Relaxed structures: amorphous B68Y17Si15 oxide

A learned potential made each cell by melting and quenching, and DFT then relaxed it at 0 K.

A cell of the glass, with its volume free (B27O63Si6Y7), relaxed in r2SCAN+rVV10:
103
Lattice="10.7694 0 0 0 10.7694 0 0 0 10.7694" pbc="T T T"
O 9.248 1.418 0.233
B 8.922 8.521 0.306
O 7.55 8.029 0.451
O 7.082 4.226 0.596
O 3.329 7.899 0.564
B 2.489 2.29 0.79
B 1.676 10.573 0.758
O 0.414 9.966 1.048
O 1.667 1.232 1.22
B 3.599 8.952 1.393
O 2.712 9.953 1.623
Y 5.577 2.66 1.737
O 3.374 2.759 1.678
B 7.626 5.025 1.699
O 9.162 9.038 1.677
Si 9.217 1.744 1.809
B 10.106 10.022 1.816
O 8.99 4.911 1.932
O 4.834 9.057 2.016
O 10.228 2.933 2.245
O 7.736 1.986 2.395
O 6.827 5.778 2.397
B 5.464 10.217 2.484
O 9.742 0.377 2.598
O 4.921 0.686 2.581
B 9.798 4.142 2.72
Y 7.355 7.896 2.731
O 6.728 10.009 2.892
Y 2.81 0.891 3.235
O 4.981 3.488 3.803
O 10.179 4.515 3.994
Y 7.888 0.495 4.219
O 9.239 6.973 4.239
O 1.94 10.007 4.426
B 4.197 4.149 4.544
O 5.943 7.591 4.546
O 8.611 9.17 4.451
O 2.113 2.389 4.563
Si 9.393 5.525 4.993
B 9.33 8.179 4.957
O 7.692 2.578 5.196
O 7.877 4.99 5.209
O 4.092 10.367 5.245
O 3.502 4.85 5.328
B 2.855 9.654 5.291
O 0.058 1.436 5.36
B 1.094 2.405 5.38
B 7.262 3.814 5.491
B 6.58 7.545 5.622
O 6.269 0.287 5.884
B 5.167 10.294 6.089
O 10.004 8.226 6.167
O 2.738 8.64 6.247
O 8.887 0.421 6.332
B 9.816 1.403 6.27
O 1.011 3.338 6.426
O 6.201 3.836 6.427
O 10.106 5.791 6.425
O 7.369 7.602 6.603
B 10.468 7.065 7.011
O 9.651 2.493 7.149
B 1.689 8.449 7.081
O 1.187 7.141 7.152
O 5.169 9.426 7.157
Y 7.068 1.827 7.292
B 0.058 3.192 7.386
Y 2.96 5.508 7.374
B 5.905 4.599 7.592
O 5.092 5.611 7.632
Y 8.456 9.164 7.73
O 2.402 0.966 7.913
O 1.144 9.422 7.856
B 3.449 1.826 8.085
O 3.267 3.192 8.137
O 4.772 1.373 8.251
O 9.821 7.418 8.318
O 0.345 3.7 8.598
O 6.557 3.943 8.683
Si 5.182 9.008 8.697
O 7.971 0.597 8.779
Si 1.384 10.753 8.754
O 10.64 0.587 8.911
O 6.65 8.379 9.023
O 4.017 7.927 9.061
B 10.23 4.48 9.298
B 2.792 3.716 9.422
O 8.961 4.033 9.516
O 2.805 5.028 9.491
B 5.096 0.868 9.612
O 10.71 5.68 9.637
O 7.503 6.231 9.649
B 10.094 6.895 9.598
O 5.017 10.275 9.704
Si 9.242 0.413 9.759
Si 7.494 4.658 9.831
O 9.046 9.587 10.032
B 6.78 7.381 10.171
O 2.056 10.45 10.155
O 2.375 2.713 10.261
B 4.261 7.511 10.403
O 5.437 1.716 10.547
O 5.477 7.032 10.717
O 9.84 7.492 10.751

A cell of the glass, with its volume free (B26O60Si6Y6), relaxed in r2SCAN+rVV10:
98
Lattice="10.5765 0 0 0 10.5765 0 0 0 10.5765" pbc="T T T"
B 6.308 8.72 0.077
B 1.243 10.309 0.107
Y 4.951 2.275 0.284
O 0.714 4.18 0.526
B 2.207 7.445 0.541
O 3.617 4.451 0.746
O 0.941 7.155 0.826
O 9.256 6.591 0.892
O 6.815 8.606 1.334
O 1.75 10.138 1.36
O 3.205 7.23 1.486
O 0.662 2.14 1.691
B 0.894 3.515 1.712
B 4.392 4.723 1.801
O 5.634 4.174 1.871
B 7.843 9.296 1.949
B 8.844 7.266 1.989
O 3.993 1.654 2.125
O 9.03 8.656 2.067
O 6.719 2.272 2.442
O 7.698 10.565 2.383
B 1.07 9.971 2.55
B 10.53 1.527 2.668
B 3.168 6.555 2.655
O 1.278 4.163 2.813
B 6.131 3.415 2.901
O 3.893 5.407 2.879
O 0.081 0.218 2.983
O 8.21 6.735 3.112
B 3.999 0.903 3.235
Si 6.787 0.886 3.322
O 1.354 8.857 3.286
O 9.599 2.275 3.374
O 5.273 0.365 3.665
O 2.57 6.933 3.826
O 2.899 0.634 4.01
B 2.345 8.315 3.99
O 5.931 3.701 4.205
B 7.821 7.311 4.333
B 9.876 3.136 4.356
O 9.033 4.179 4.624
O 7.071 8.391 4.645
Y 2.122 4.671 4.69
O 7.452 1.141 4.784
O 3.198 8.941 4.831
O 0.477 2.986 5.136
B 5.14 3.114 5.163
B 2.826 10.441 5.242
O 3.828 3.346 5.304
O 0.383 5.981 5.36
Si 9.458 5.456 5.525
O 8.371 6.654 5.466
O 1.426 10.307 5.735
B 6.581 1.129 5.874
O 5.689 2.179 6.059
Y 5.097 8.893 6.226
O 3.743 0.177 6.272
B 0.458 2.485 6.47
O 10.517 8.558 6.479
B 1.078 9.299 6.54
Y 8.386 9.25 6.633
O 6.587 0.048 6.664
O 2.428 5.35 6.916
O 9.74 2.357 6.992
O 1.573 2.338 7.127
O 9.556 5.005 7.138
O 4.416 7.029 7.1
Y 3.668 2.149 7.374
O 4.995 4.412 7.484
O 1.964 8.732 7.546
Si 3.863 5.645 7.624
Y 0.686 6.661 7.615
O 6.839 8.168 7.631
O 7.518 3.485 7.754
Si 9.112 3.569 7.863
O 6.911 5.93 8.4
Si 6.367 4.414 8.457
O 4.35 9.399 8.545
B 6.632 7.254 8.61
O 9.043 9.857 8.557
Si 2.777 9.163 8.897
O 4.942 1.089 8.964
O 3.517 5.551 9.241
B 5.121 10.371 9.203
O 3.33 3.13 9.446
O 9.738 3.579 9.356
O 10.131 7.971 9.502
B 9.854 9.358 9.475
O 0.027 5.775 9.59
O 2.177 10.471 9.636
O 6.045 3.796 9.866
B 3.46 4.374 9.929
O 6.226 7.611 9.883
O 2.588 7.918 9.881
B 10.525 4.464 10.048
O 5.917 9.996 10.26
O 10.509 10.159 10.41
B 10.354 6.939 10.57

A cell of the glass, with its volume free (B27O63Si6Y7), relaxed in r2SCAN+rVV10:
103
Lattice="10.6424 0 0 0 10.6424 0 0 0 10.6424" pbc="T T T"
O 6.629 0.696 0.169
O 5.417 4.993 0.239
Si 5.085 8.099 0.212
O 8.661 2.633 0.269
O 1.047 8.081 0.328
O 8.659 4.957 0.398
O 4.415 9.546 0.487
B 8.204 3.755 0.881
Si 8.888 6.414 0.995
B 2.934 1.645 1.079
B 6.849 0.296 1.445
O 4.133 1.086 1.433
Si 1.41 3.974 1.388
B 5.276 5.679 1.433
O 4.925 7.017 1.426
B 0.818 7.437 1.445
O 2.385 2.671 1.719
O 10.267 6.762 1.781
B 4.472 10.342 1.814
O 8.063 0.388 2.03
Y 9.865 1.654 2.042
O 7.384 3.625 1.98
O 2.242 5.238 2.013
O 7.7 6.694 2.042
O 0.02 3.654 2.097
O 5.867 10.376 2.286
O 5.475 4.998 2.584
O 1.621 7.411 2.642
O 0.017 10.169 2.638
O 3.52 9.787 2.699
B 6.399 4.009 2.853
B 2.233 6.199 2.964
B 7.557 7.478 3.157
O 8.324 8.561 3.41
B 0.94 10.604 3.494
O 0.999 1.311 3.789
O 8.765 1.958 4.008
O 6.607 7.037 4.029
B 3.135 9.848 3.986
O 6.321 3.405 4.071
Y 10.412 8.295 4.109
O 2.823 6.009 4.176
O 1.725 9.705 4.204
Y 7.58 10.594 4.183
B 9.233 2.744 5.003
O 4.17 3.284 5.024
O 9.997 6.441 4.992
B 5.448 3.657 5.116
B 6.014 7.67 5.069
O 3.853 10.1 5.067
O 1.816 3.375 5.211
O 6.013 9.034 5.158
Si 1.068 1.97 5.295
O 8.873 4.037 5.276
O 9.547 9.903 5.444
B 2.817 6.095 5.525
O 10.211 2.227 5.843
B 5.019 9.925 5.844
O 5.763 0.56 5.936
B 3.078 3.578 5.875
Si 9.295 5.423 5.989
O 5.468 6.865 6.025
O 2.584 7.357 6.098
O 1.756 0.98 6.349
O 5.946 4.243 6.278
O 8.001 0.687 6.412
O 3.028 5.033 6.354
B 9.243 10.573 6.591
O 7.921 5.985 6.654
Si 6.339 5.715 6.787
B 6.698 0.793 6.914
O 4.589 9.373 7.143
O 3.085 2.813 7.194
O 10.407 5.309 7.296
B 2.214 7.638 7.367
B 2.394 1.546 7.475
B 3.392 9.806 7.592
B 0.151 6.591 7.722
O 10.117 7.707 7.762
O 9.786 10.61 7.811
O 2.324 8.919 7.885
O 3.277 0.472 8.038
O 1.548 6.652 8.121
O 6.485 1.097 8.206
O 5.947 5.988 8.336
Y 1.891 4.285 8.413
O 1.389 1.949 8.575
B 4.783 6.248 8.976
O 3.891 5.164 9.142
Y 0.025 9.112 9.336
Y 8.423 1.088 9.42
O 4.442 7.456 9.499
Y 4.761 0.931 9.742
B 1.222 1.352 9.815
O 8.564 9.638 9.913
O 4.376 2.999 9.968
B 4.566 4.289 10.05
O 0.054 0.85 10.288
B 7.958 8.496 10.271
O 1.347 4.167 10.431
O 8.842 7.43 10.368
O 2.399 1.099 10.547
O 6.647 8.347 10.541

A cell of the glass, with its volume free (B27O63Si6Y7), relaxed in r2SCAN+rVV10:
103
Lattice="10.5808 0 0 0 10.5808 0 0 0 10.5808" pbc="T T T"
O 3.546 3.703 0.075
B 3.564 5.197 0.129
O 2.263 5.815 0.114
Y 8.595 7.38 0.198
B 6.706 1.934 0.258
O 6.709 9.624 0.255
O 6.653 3.274 0.43
B 1.592 6.955 0.417
O 0.272 7.201 0.373
O 5.49 1.296 0.617
B 3.571 8.578 0.58
O 9.774 3.347 0.693
B 0.166 2.404 0.761
O 6.74 6.436 0.943
O 2.292 8.153 0.855
O 3.997 9.819 0.906
Y 0.369 9.518 0.972
O 4.337 5.397 1.384
O 1.128 2.514 1.707
Y 4.862 3.217 1.916
Si 5.578 6.305 2.029
O 1.444 0.209 2.238
B 1.861 1.443 2.198
O 9.307 8.495 2.162
O 3.137 1.875 2.701
O 5.001 7.583 2.739
O 6.055 5.035 3.042
O 7.681 0.745 3.323
O 7.015 2.98 3.343
O 6.028 9.7 3.251
B 7.176 4.366 3.454
B 8.018 2.024 3.582
Si 9.126 7.874 3.618
O 10.009 6.488 3.719
B 5.103 8.668 3.704
O 8.265 4.935 3.946
O 7.567 7.532 3.903
O 3.82 9.286 3.867
B 3.036 2.446 3.981
O 9.255 2.362 3.973
B 6.81 10.482 3.975
O 4.113 3.355 4.144
B 9.604 5.247 4.079
O 1.516 8.966 4.338
O 10.449 4.322 4.613
B 2.849 8.949 4.714
O 2.059 2.274 4.824
O 9.588 8.898 4.818
B 10 3.045 4.892
O 5.589 8.098 5.05
O 3.632 5.507 5.122
B 6.847 7.582 5.073
B 3.954 4.242 5.253
O 6.781 10.467 5.383
Si 0.455 8.775 5.545
O 3.098 8.591 6.022
O 10.265 2.497 6.108
O 7.431 7.17 6.241
O 0.561 7.262 6.197
B 7.69 10.465 6.45
O 4.042 3.642 6.512
O 8.769 0.63 6.585
O 3.955 1.089 6.787
O 6.389 2.189 6.834
Y 2.73 6.514 6.781
O 0.757 9.828 6.793
Y 1.792 2.409 6.994
Y 4.842 9.588 6.996
B 9.41 1.787 7.146
Si 4.828 2.366 7.229
B 7.299 3.149 7.343
O 7.261 9.491 7.405
O 1.593 4.647 7.496
O 6.875 4.395 7.556
B 0.028 7.291 7.612
Si 7.859 7.935 7.606
O 8.54 2.742 7.709
O 9.452 8.149 7.717
O 4.328 7.517 8.028
O 10.508 1.463 8.122
B 0.968 9.342 8.072
O 10.352 6.044 8.157
B 0.512 4.921 8.298
O 1.186 8.011 8.328
O 4.769 2.852 8.809
O 7.277 7.217 8.913
O 4.918 10.327 9.017
O 2.485 2.22 9.066
O 0.945 10.178 9.184
B 0.304 0.851 9.254
O 0.143 4.052 9.291
B 4.369 7.046 9.279
B 3.536 2.891 9.491
Y 6.659 5.017 9.545
O 4.361 5.663 9.511
B 9.722 4.244 10.226
O 8.768 5.193 10.208
O 4.408 7.816 10.404
O 9.003 9.656 10.361
O 7.778 1.165 10.459
B 7.857 10.343 10.546
O 0.152 1.237 10.563
Si 5.244 10.338 10.562

A cell of the glass, with its volume free (B26O60Si6Y6), relaxed in r2SCAN+rVV10:
98
Lattice="10.5663 0 0 0 10.5663 0 0 0 10.5663" pbc="T T T"
Y 4.224 7.081 0.102
O 3.974 4.949 0.156
O 0.513 8.623 0.259
B 8.229 9.442 0.323
O 1.718 2.084 0.52
B 5.403 2.938 0.845
O 6.973 9.269 0.78
B 0.033 9.71 0.882
B 3.624 9.952 1.037
B 3.476 4.222 1.137
O 9.242 9.932 1.162
O 6.695 3.281 1.253
O 0.827 0.038 1.507
O 5.871 7.293 1.486
O 3.241 0.566 1.601
B 1.832 1.155 1.579
O 4.296 3.181 1.675
O 2.27 4.432 1.798
B 6.668 8.295 1.765
O 3.523 8.772 1.77
O 2.59 6.739 1.958
B 1.803 5.617 2.222
B 7.181 3.104 2.495
B 2.612 8.025 2.462
O 8.553 3.172 2.816
O 1.523 1.726 2.87
O 0.622 5.773 2.897
Y 9.963 1.073 2.969
O 7.286 8.509 2.995
O 7.499 0.598 3.526
O 6.336 2.658 3.488
O 1.904 8.455 3.51
Y 3.504 1.933 3.706
B 9.016 4.071 3.817
B 6.459 1.384 4.016
O 8.329 5.21 3.993
Si 7.907 9.595 3.981
O 9.498 9.734 4.133
B 0.592 6.097 4.236
O 10.123 3.745 4.539
O 2.966 3.828 4.519
O 3.074 0.009 4.825
O 5.476 0.987 4.818
B 8.717 6.315 4.768
O 10.05 6.636 4.823
Si 2.488 9.066 4.929
O 1.74 5.93 4.983
O 10.25 1.455 5.111
B 2.611 4.888 5.243
B 0.053 2.732 5.36
O 7.748 7.029 5.363
O 3.777 8.214 5.467
O 7.228 9.411 5.455
O 1.342 8.791 6.029
B 7.497 8.139 6.205
Y 4.985 9.888 6.236
O 0.92 3.101 6.336
O 3.253 5.086 6.483
Y 10.221 10.139 6.457
O 5.311 4.08 6.609
O 7.627 3.928 6.69
B 3.978 3.946 6.82
O 6.206 8.016 6.928
B 6.415 3.417 7.036
O 8.618 8.421 7.146
O 1.624 0.738 7.215
O 3.358 2.815 7.274
O 9.444 5.171 7.337
Y 2.683 7.251 7.344
Si 1.791 2.354 7.498
B 8.633 4.145 7.621
O 9.314 0.958 7.784
O 6.301 2.301 7.786
O 1.074 5.953 7.768
O 3.414 9.542 7.905
B 10.366 5.953 8.028
B 5.99 7.271 8.077
B 2.177 10.415 8.243
O 4.745 6.971 8.472
O 5.323 0.172 8.606
Si 8.53 7.786 8.665
O 1.08 9.547 8.707
O 8.747 3.389 8.752
O 7.118 6.973 8.83
O 1.167 2.809 8.904
O 9.8 6.858 8.95
Si 6.124 1.48 9.15
Si 8.966 1.802 9.071
B 4.001 10.326 9.113
O 2.893 0.648 9.202
O 2.296 7.667 9.595
O 8.601 9.061 9.645
B 1.312 8.566 9.691
O 7.592 1.212 9.78
B 0.833 2.202 10.096
O 10.094 1.748 10.274
O 5.23 2.255 10.261
O 4.186 9.643 10.392

A cell of the glass, with its volume free (B27O61Si5Y7), relaxed in r2SCAN+rVV10:
100
Lattice="10.6921 0 0 0 10.6921 0 0 0 10.6921" pbc="T T T"
B 0.123 0.595 0.137
O 5.782 0.44 0.189
B 3.562 7.389 0.181
O 5.875 3.69 0.312
O 9.693 10.651 0.406
O 0.317 8.105 0.506
O 3.516 4.176 0.627
O 0.451 1.864 0.716
B 7.279 3.918 0.781
O 7.484 5.368 0.93
O 9.907 5.508 0.903
B 4.81 4.221 1.026
B 8.649 6.1 1.139
O 3.794 7.999 1.35
B 6.484 10.647 1.268
Y 6.012 7.25 1.378
O 8.426 7.369 1.511
O 6.605 9.363 1.622
Y 1.691 4.877 1.801
B 10.589 2.307 1.859
B 0.631 8.023 1.861
O 7.373 0.777 1.958
O 7.625 3.181 1.951
Y 8.935 9.534 2.008
B 8.085 1.935 2.057
O 5.191 4.885 2.206
O 1.34 6.956 2.3
O 9.431 1.703 2.411
O 0.43 3.284 2.647
O 0.231 9.017 2.658
B 4.338 4.896 3.336
O 3.183 5.561 3.272
O 3.54 10.083 3.37
O 3.73 1.808 3.487
O 5.38 7.443 3.493
Y 3.021 7.948 3.477
B 3.035 0.585 3.587
O 1.686 0.805 3.98
O 4.674 4.119 4.41
O 8.409 7.109 4.513
O 8.604 9.459 4.491
Y 9.983 2.698 4.555
B 0.902 10.574 4.601
O 8.223 1.172 4.729
O 6.029 1.941 4.699
Si 4.537 2.534 4.679
O 8.649 4.381 4.671
B 5.496 7.837 4.775
B 7.869 8.339 4.812
O 10.351 0.326 4.921
O 1.437 9.331 4.93
O 1.178 7.057 5.165
O 6.596 8.45 5.304
B 8.96 10.659 5.291
B 7.117 1.65 5.412
Si 8.592 5.766 5.441
O 4.306 7.642 5.516
O 1.263 4.737 5.611
B 0.813 8.318 5.596
B 0.582 5.91 5.688
O 3.786 2.227 6.079
O 10.023 5.958 6.221
O 0.254 2.742 6.459
O 7.396 5.948 6.548
B 1.149 3.694 6.566
O 0.057 8.493 6.697
O 8.723 10.571 6.686
O 7.25 1.804 6.762
B 4.246 7.324 6.9
O 3.429 6.42 7.407
B 8.16 0.866 7.457
O 2.15 3.715 7.549
Si 3.347 2.551 7.592
O 5.14 8.059 7.652
B 7.229 5.778 7.869
B 0.745 8.678 7.87
O 1.794 9.555 7.887
O 2.686 1.278 8.293
O 5.429 0.5 8.366
O 7.462 4.507 8.423
O 4.441 3.347 8.468
O 8.238 1.117 8.744
O 6.841 6.758 8.738
B 5.993 7.85 8.667
O 0.414 7.888 8.916
Si 2.323 10.595 9.022
Y 6.408 2.29 9.054
Y 3.137 5.172 9.154
O 9.614 4.98 9.277
B 8.447 4.306 9.373
Si 5.2 10.229 9.59
O 6.055 8.803 9.669
O 3.611 9.948 9.782
O 1.139 0.069 10.07
O 2.368 7.363 10.13
B 1.055 7.816 10.124
O 1.097 4.994 10.284
O 4.539 6.568 10.347
O 8.143 3.409 10.362
B 10.458 5.147 10.355
